Relaxed structures: Pnma TlF3(010) on C2/m Ga2O3(100)

2 cells of TlF3(010) on 3 of Ga2O3(100), with [100] along [001]; the film is strained by −2.9% and −2.9% in the plane and +3.1% along its normal. The learned potential PET-MAD placed the film on the substrate, for up to three pairs of terminations. DFT then relaxed up to 6 Å on each side of the interface, with the rest of the substrate held and the rest of the film rigid, and the same atoms of each slab alone.

The interface (72 F, 48 Ga, 72 O and 24 Tl atoms), relaxed in r2SCAN+rVV10:
216
Lattice="0 5.807 0 -9.119 0 0 0 0 57.6" pbc="T T F"
O -7.601 1.219 6.601
O -4.562 1.219 6.601
O -1.522 1.219 6.601
O -7.599 4.522 6.62
O -4.56 4.522 6.62
O -1.52 4.522 6.62
Ga -6.081 5.777 6.878
Ga -3.042 5.777 6.878
Ga -0.002 5.777 6.878
Ga -7.6 2.866 7.479
Ga -4.56 2.866 7.479
Ga -1.52 2.866 7.479
O -6.08 2.854 8.541
O -3.04 2.854 8.541
O -0.001 2.854 8.541
O -6.079 5.8 8.769
O -3.04 5.8 8.769
O 0 5.8 8.769
Ga -7.599 5.769 9.784
Ga -4.559 5.769 9.784
Ga -1.52 5.769 9.784
Ga -6.081 2.958 10.49
Ga -3.042 2.958 10.49
Ga -0.002 2.958 10.49
O -7.601 4.153 10.625
O -4.561 4.153 10.625
O -1.522 4.153 10.625
O -7.6 1.573 10.694
O -4.561 1.573 10.694
O -1.521 1.573 10.694
O -6.079 2.749 12.513
O -3.04 2.749 12.513
O 0 2.749 12.513
O -6.079 0.141 12.601
O -3.04 0.141 12.601
O 0 0.141 12.601
Ga -7.599 1.353 12.681
Ga -4.559 1.353 12.681
Ga -1.52 1.353 12.681
Ga -6.079 4.341 13.489
Ga -3.04 4.341 13.489
Ga 0 4.341 13.489
O -7.599 4.299 14.528
O -4.559 4.299 14.528
O -1.52 4.299 14.528
O -7.599 1.485 14.611
O -4.559 1.485 14.611
O -1.52 1.485 14.611
Ga -6.079 1.442 15.65
Ga -3.04 1.442 15.65
Ga 0 1.442 15.65
Ga -7.599 4.431 16.458
Ga -4.559 4.431 16.458
Ga -1.52 4.431 16.458
O -6.079 5.643 16.538
O -3.04 5.643 16.538
O 0 5.643 16.538
O -6.079 3.035 16.626
O -3.04 3.035 16.626
O 0 3.035 16.626
O -7.599 1.599 18.543
O -4.559 1.599 18.543
O -1.52 1.599 18.543
O -7.599 4.206 18.454
O -4.559 4.206 18.454
O -1.52 4.206 18.454
Ga -6.079 2.811 18.622
Ga -3.04 2.811 18.622
Ga 0 2.811 18.622
Ga -7.599 5.799 19.43
Ga -4.559 5.799 19.43
Ga -1.52 5.799 19.43
O -6.079 5.756 20.469
O -3.04 5.756 20.469
O 0 5.756 20.469
O -6.079 2.943 20.553
O -3.04 2.943 20.553
O 0 2.943 20.553
Ga -7.599 2.9 21.592
Ga -4.559 2.9 21.592
Ga -1.52 2.9 21.592
Ga -6.079 0.081 22.399
Ga -3.04 0.081 22.399
Ga 0 0.081 22.399
O -7.599 1.293 22.479
O -4.559 1.293 22.479
O -1.52 1.293 22.479
O -7.599 4.492 22.567
O -4.559 4.492 22.567
O -1.52 4.492 22.567
O -6.082 5.668 24.383
O -3.042 5.678 24.399
O -0.019 5.671 24.384
O -6.092 3.074 24.464
O -3.036 3.089 24.483
O -0.022 3.087 24.474
Ga -7.607 4.278 24.564
Ga -4.569 4.276 24.575
Ga -1.529 4.296 24.584
Ga -6.087 1.46 25.327
Ga -3.066 1.476 25.341
Ga -0.032 1.471 25.313
O -7.629 1.407 26.316
O -1.538 1.414 26.365
O -4.579 1.484 26.358
O -7.615 4.398 26.492
O -4.571 4.422 26.503
O -1.516 4.419 26.55
Ga -6.093 4.397 27.547
Ga -9.102 4.314 27.564
Ga -3.063 4.473 27.575
Ga -7.586 1.442 28.21
O -6.09 0.246 28.34
Ga -4.615 1.531 28.304
Ga -1.653 1.614 28.252
O -9.109 2.635 28.322
O -6.168 2.775 28.44
O -3.126 2.83 28.419
O -3.075 0.281 28.47
O -8.979 0.018 28.689
F -1.335 1.621 30.179
F -4.811 1.539 30.382
F -1.736 4.374 30.39
F -5.883 4.567 30.448
F -7.415 1.151 30.764
Tl -0.117 5.69 30.961
F -8.396 3.721 31.362
Tl -6.372 2.833 31.64
F -3.915 3.552 31.785
Tl -4.53 5.634 31.76
Tl -1.853 2.803 31.94
F -2.677 0.755 31.981
F -0.293 1.382 32.6
F -5.274 1.505 32.992
F -6.041 4.548 33.016
F -1.345 4.516 33.07
F -7.435 2.575 33.864
F -2.788 2.53 34.016
F -8.225 5.438 33.98
F -3.757 5.417 34.033
F -1.573 0.519 35.233
Tl -8.663 1.317 35.241
F -6.167 0.497 35.315
Tl -4.185 1.353 35.324
F -0.351 3.31 35.268
F -4.946 3.355 35.251
Tl -6.911 4.249 35.257
Tl -2.279 4.288 35.299
F -7.335 2.536 36.59
F -2.776 2.536 36.59
F -8.277 5.434 36.595
F -3.718 5.434 36.595
F -5.044 1.585 37.544
F -0.484 1.585 37.544
F -5.989 4.504 37.544
F -1.429 4.504 37.544
F -7.156 0.736 38.869
F -2.597 0.736 38.869
Tl -6.435 2.78 38.86
Tl -1.875 2.78 38.86
F -8.427 3.641 38.854
F -3.868 3.641 38.854
Tl -4.592 5.677 38.863
Tl -0.033 5.677 38.863
F -5.054 1.581 40.185
F -0.495 1.581 40.185
F -5.999 4.507 40.176
F -1.439 4.507 40.176
F -7.334 2.534 41.126
F -2.774 2.534 41.126
F -8.27 5.44 41.128
F -3.71 5.44 41.128
F -6.136 0.467 42.44
F -1.577 0.467 42.44
Tl -8.715 1.346 42.448
Tl -4.155 1.346 42.448
Tl -6.885 4.25 42.446
Tl -2.326 4.25 42.446
F -4.896 3.378 42.452
F -0.337 3.378 42.452
F -7.335 2.536 43.762
F -2.776 2.536 43.762
F -8.277 5.434 43.767
F -3.718 5.434 43.767
F -5.044 1.585 44.716
F -0.484 1.585 44.716
F -5.989 4.504 44.716
F -1.429 4.504 44.716
F -7.169 0.762 46.019
F -2.609 0.762 46.019
Tl -6.424 2.784 46.025
Tl -1.865 2.784 46.025
F -8.421 3.658 46.015
F -3.862 3.658 46.015
Tl -4.598 5.683 46.032
Tl -0.039 5.683 46.032
F -5.07 1.575 47.358
F -0.511 1.575 47.358
F -5.959 4.478 47.358
F -1.4 4.478 47.358
F -7.362 2.542 48.263
F -2.803 2.542 48.263
F -8.228 5.443 48.264
F -3.668 5.443 48.264
Tl -8.646 1.33 49.626
Tl -4.087 1.33 49.626
Tl -6.942 4.232 49.627
Tl -2.383 4.232 49.627
F -6.054 0.438 49.728
F -1.495 0.438 49.728
F -4.973 3.345 49.737
F -0.413 3.345 49.737
F -7.401 2.558 50.945
F -2.842 2.558 50.945
F -8.183 5.466 50.944
F -3.623 5.466 50.944

The strained slab of Pnma TlF3(010) alone (72 F and 24 Tl atoms), relaxed in r2SCAN+rVV10:
96
Lattice="0 5.807 0 -9.119 0 0 0 0 33.6" pbc="T T F"
F -5.197 1.587 6.525
F -0.639 1.586 6.529
F -5.994 4.493 6.528
F -1.43 4.49 6.524
F -7.338 0.808 7.732
F -2.776 0.809 7.731
F -8.411 3.711 7.73
F -3.853 3.714 7.737
Tl -6.448 2.816 7.844
Tl -1.889 2.818 7.846
Tl -4.74 5.721 7.842
Tl -0.181 5.719 7.844
F -5.158 1.62 9.194
F -0.599 1.62 9.192
F -6.024 4.524 9.193
F -1.471 4.527 9.196
F -7.432 2.578 10.091
F -2.87 2.579 10.096
F -8.315 5.483 10.095
F -3.757 5.481 10.096
F -6.217 0.504 11.437
F -1.659 0.504 11.438
Tl -8.786 1.376 11.428
Tl -4.224 1.377 11.429
F -4.97 3.404 11.438
F -0.412 3.402 11.439
Tl -6.959 4.282 11.426
Tl -2.399 4.282 11.428
F -7.404 2.562 12.736
F -2.844 2.562 12.736
F -8.346 5.46 12.74
F -3.786 5.46 12.74
F -5.112 1.611 13.69
F -0.553 1.611 13.69
F -6.057 4.53 13.69
F -1.498 4.53 13.69
F -7.225 0.762 15.015
F -2.665 0.762 15.015
Tl -6.503 2.806 15.006
Tl -1.944 2.806 15.006
F -8.495 3.668 15
F -3.936 3.668 15
Tl -4.661 5.703 15.008
Tl -0.101 5.703 15.008
F -5.123 1.607 16.33
F -0.563 1.607 16.33
F -6.067 4.534 16.322
F -1.508 4.534 16.322
F -7.402 2.56 17.271
F -2.843 2.56 17.271
F -8.338 5.467 17.274
F -3.779 5.467 17.274
F -6.205 0.494 18.586
F -1.645 0.494 18.586
Tl -8.783 1.372 18.594
Tl -4.224 1.372 18.594
F -4.965 3.405 18.598
F -0.406 3.405 18.598
Tl -6.954 4.277 18.592
Tl -2.394 4.277 18.592
F -7.404 2.562 19.908
F -2.844 2.562 19.908
F -8.346 5.46 19.912
F -3.786 5.46 19.912
F -5.112 1.611 20.862
F -0.553 1.611 20.862
F -6.057 4.53 20.862
F -1.498 4.53 20.862
F -7.237 0.788 22.164
F -2.678 0.788 22.164
Tl -6.493 2.81 22.17
Tl -1.934 2.81 22.17
F -8.49 3.684 22.16
F -3.93 3.684 22.16
Tl -4.667 5.709 22.178
Tl -0.107 5.709 22.178
F -5.139 1.601 23.503
F -0.579 1.601 23.503
F -6.028 4.504 23.503
F -1.468 4.504 23.503
F -7.431 2.569 24.408
F -2.871 2.569 24.408
F -8.296 5.469 24.41
F -3.737 5.469 24.41
Tl -8.714 1.356 25.771
Tl -4.155 1.356 25.771
Tl -7.011 4.258 25.773
Tl -2.452 4.258 25.773
F -6.123 0.465 25.873
F -1.563 0.465 25.873
F -5.041 3.371 25.882
F -0.481 3.371 25.882
F -7.47 2.584 27.091
F -2.91 2.584 27.091
F -8.251 5.492 27.09
F -3.692 5.492 27.09
